Relaxed surfaces of Ta3AlC (Cmcm)

Miller indices refer to the conventional cell with roughly a = 3.2 Å, b = 10.9 Å, c = 8.5 Å. A slab's termination, or an adsorbate's site, needn't be the most stable one. Unless it was free, the lattice is the bulk crystal's, which may come from another functional.

A (001) slab (4 Al, 4 C and 12 Ta atoms), relaxed in PBEsol with the first 10 atoms held:
20
Lattice="3.1521 0 0 1.5761 5.4561 0 0 0 30.1221" pbc="T T F"
Ta 3.152 4.01 11.694
C 0 0 12.061
Ta 1.576 1.446 12.428
Al 3.152 2.79 14.183
Ta 1.576 4.99 14.183
Ta 1.576 1.446 15.939
C 0 0 16.305
Ta 3.152 4.01 16.672
Ta 3.152 0.466 18.428
Al 1.576 2.667 18.428
Ta 1.577 1.414 7.578
C 1.576 5.428 7.65
Ta 3.152 4.038 8.224
Ta 3.152 0.427 9.922
Al 1.576 2.674 9.955
Ta 3.152 4 20.173
C 3.152 0.02 20.521
Ta 1.577 1.504 20.95
Ta 1.577 4.859 22.498
Al 3.153 2.685 22.911

A (130) slab (10 Al, 10 C and 30 Ta atoms), relaxed in PBEsol:
50
Lattice="7.2198 0 0 0 8.4888 0 0 0 25.539" pbc="T T F"
Al 2.198 6.367 7.218
C 5.205 0.052 7.92
C 5.205 4.193 7.92
Ta 4.857 6.367 7.926
Ta 0.051 4.726 7.967
Ta 0.051 8.007 7.967
Al 1.027 2.122 8.102
Ta 3.139 0.377 8.25
Ta 3.139 3.867 8.25
Ta 5.568 2.122 8.495
Ta 2.637 6.367 9.99
Al 7.177 6.367 9.969
Ta 5.166 4.589 10.221
Ta 5.166 8.145 10.221
C 3.026 0 10.346
C 3.026 4.244 10.346
Ta 0.901 0.409 10.562
Ta 3.397 2.122 10.618
Ta 0.901 3.836 10.562
Al 6.086 2.122 11.077
Al 5.19 6.367 12.282
Ta 3.123 4.589 12.467
Ta 0.68 6.367 12.508
Ta 3.123 8.144 12.467
C 1.027 0 12.769
C 1.027 4.244 12.769
Ta 1.373 2.122 13.031
Ta 6.15 0.345 13.072
Ta 6.15 3.899 13.072
Al 4.083 2.122 13.257
Al 3.188 6.367 14.462
Ta 5.876 6.367 14.92
Ta 1.152 4.653 14.977
Ta 1.152 8.08 14.977
C 6.248 0 15.193
C 6.248 4.244 15.193
Ta 4.107 0.344 15.318
Ta 4.107 3.9 15.318
Ta 6.637 2.122 15.549
Al 2.096 2.122 15.57
Ta 3.705 6.367 17.044
Ta 6.134 4.622 17.289
Ta 6.134 8.112 17.289
Al 1.027 6.367 17.437
Ta 2.003 0.482 17.572
Ta 4.417 2.122 17.613
Ta 2.003 3.762 17.572
C 4.068 4.296 17.619
C 4.068 8.437 17.619
Al 7.076 2.122 18.321

A (010) slab (6 Al, 6 C and 18 Ta atoms), relaxed in PBEsol:
30
Lattice="3.1521 0 0 0 8.4888 0 0 0 31.3914" pbc="T T F"
Al 0 6.367 7.412
Ta 1.576 4.617 8.847
Ta 1.576 8.116 8.847
Ta 0 2.122 9.812
C 0 4.247 10.217
C 0 8.486 10.217
Ta 0 6.367 10.672
Ta 1.576 0.362 11.653
Ta 1.576 3.882 11.653
Al 1.576 6.367 12.905
Al 0 2.122 13.014
Ta 0 4.614 14.26
Ta 0 8.119 14.26
Ta 1.576 2.122 15.226
C 1.576 0 15.696
C 1.576 4.244 15.696
Ta 1.576 6.367 16.165
Ta 0 0.37 17.131
Ta 0 3.875 17.131
Al 0 6.367 18.377
Al 1.576 2.122 18.487
Ta 1.576 4.606 19.739
Ta 1.576 8.127 19.739
Ta 0 2.122 20.72
C 0 0.003 21.175
C 0 4.241 21.175
Ta 0 6.367 21.58
Ta 1.576 0.373 22.545
Ta 1.576 3.871 22.545
Al 0 2.122 23.979

A (011) slab (8 Al, 8 C and 24 Ta atoms), relaxed in PBEsol:
40
Lattice="3.1521 0 0 0 13.8252 0 0 0 27.7278" pbc="T T F"
Ta 0 12.642 7.473
Ta 1.576 10.425 7.647
Al 1.576 0.721 8.606
Ta 0 2.945 8.628
Al 1.576 7.87 8.698
C 1.576 4.382 8.775
C 0 11.144 8.898
Ta 0 5.692 9.439
Ta 1.576 12.122 10.045
Ta 0 9.519 10.252
Ta 0 0.794 10.935
Ta 1.576 3.429 10.877
Ta 1.576 7.254 11.535
C 1.576 1.704 12.131
Al 0 5.163 12.204
C 0 8.586 12.21
Al 0 12.124 12.248
Ta 1.576 9.961 12.792
Ta 0 2.617 13.343
Ta 1.576 0.068 13.573
Ta 0 7.64 14.155
Ta 1.576 5.09 14.385
Ta 0 11.571 14.936
Al 1.576 2.545 15.523
Al 1.576 9.409 15.48
C 1.576 12.946 15.518
C 0 6.004 15.597
Ta 0 0.453 16.193
Ta 1.576 6.913 16.792
Ta 0 4.278 16.851
Ta 1.576 12.014 17.476
Ta 0 9.411 17.683
Ta 1.576 2.015 18.289
C 1.576 10.389 18.83
C 0 3.325 18.953
Al 0 13.663 19.029
Ta 1.576 4.762 19.1
Al 0 6.986 19.122
Ta 0 11.108 20.081
Ta 1.576 8.89 20.254

A (131) slab (10 Al, 10 C and 30 Ta atoms), relaxed in PBEsol with the first 20 atoms held:
50
Lattice="7.2198 0 0 2.0643 8.8167 0 0 0 25.8342" pbc="T T F"
Ta 8.599 8.203 10.945
Ta 1.088 1.931 11.088
C 6.182 1.512 11.224
Al 4.074 8.135 11.185
Al 3.135 3.705 11.263
Ta 4.057 1.093 11.36
Ta 5.83 3.638 11.504
Ta 8.307 5.311 12.037
C 6.182 5.599 12.371
Ta 4.057 5.886 12.705
Ta 6.535 7.559 13.238
Ta 6.243 1.287 13.382
C 4.118 0.868 13.518
Al 2.01 7.492 13.479
Al 1.071 3.062 13.557
Ta 1.993 0.449 13.653
Ta 3.766 2.994 13.797
Ta 6.243 4.668 14.331
C 4.118 4.955 14.664
Ta 1.993 5.242 14.998
Ta 5.092 6.624 7.719
C 3.124 7.047 7.815
Al 4.113 0.158 8.333
Ta 8.359 7.412 8.307
Ta 1.494 0.115 8.781
C 1.019 2.192 8.774
Al 5.271 4.22 8.825
Ta 3.102 2.582 8.951
Ta 6.205 1.657 9.09
Ta 7.913 4.229 9.326
Ta 3.167 5.875 9.658
C 8.242 6.24 10.07
Ta 6.113 6.557 10.33
Ta 4.488 6.911 15.56
Ta 4.189 0.658 15.721
Al 6.199 2.478 15.737
Al 7.182 6.844 15.744
C 2.058 0.244 15.785
Ta 9.188 8.69 15.884
Ta 1.701 2.392 16.268
Ta 4.137 4.014 16.641
C 2.048 4.321 17.103
Ta 7.151 4.631 17.2
Ta 2.325 6.373 17.583
Ta 4.091 8.7 17.881
Ta 6.746 1.635 18.065
Ta 7.091 7.995 18.074
C 1.979 8.416 18.234
Al 3.992 1.73 18.31
Al 5.029 6.132 18.259

A (023) slab (10 Al, 10 C and 30 Ta atoms), relaxed in PBEsol with the first 20 atoms held:
50
Lattice="3.1521 0 0 1.5761 18.4386 0 0 0 27.7946" pbc="T T F"
C 1.576 12.577 11.817
Al 3.152 9.232 12.474
Ta 1.576 0.372 12.66
Ta 1.576 4.326 12.733
Ta 3.152 13.692 12.809
C 3.152 5.779 13.073
Ta 1.576 16.305 13.338
Ta 1.576 7.232 13.414
Ta 1.576 11.186 13.487
Al 3.152 2.326 13.673
C 3.152 17.42 14.329
Al 1.576 14.076 14.986
Ta 3.152 5.216 15.172
Ta 3.152 9.17 15.245
Ta 3.152 0.097 15.321
C 1.576 10.622 15.585
Ta 1.576 2.71 15.85
Ta 3.152 12.075 15.926
Ta 3.152 16.029 15.999
Al 1.576 7.169 16.185
Al 1.576 18.147 7.285
Ta 3.152 8.902 7.727
C 1.576 14.658 7.992
Ta 3.152 13.205 8.112
Ta 1.576 6.717 8.258
Ta 3.152 16.075 8.399
Al 1.576 10.995 8.498
Ta 1.576 1.436 8.605
C 3.152 7.639 9.371
Al 1.576 4.313 9.678
Ta 1.576 14.041 10.23
Ta 1.576 17.927 10.224
Ta 1.576 8.812 10.321
C 1.576 0.957 10.609
Ta 3.152 11.468 10.776
Ta 3.152 2.437 10.962
Ta 3.152 6.233 10.959
Al 3.152 15.979 11.196
C 3.152 3.869 16.818
Al 1.576 0.552 17.595
Ta 1.576 9.97 17.657
Ta 1.576 4.96 17.812
Ta 1.576 14.027 17.758
Ta 1.576 16.855 18.128
C 3.152 15.411 18.214
Ta 3.152 2.601 18.419
Ta 3.152 7.533 18.352
Al 3.152 11.983 18.797
C 1.576 8.494 19.473
Ta 3.152 9.669 20.16
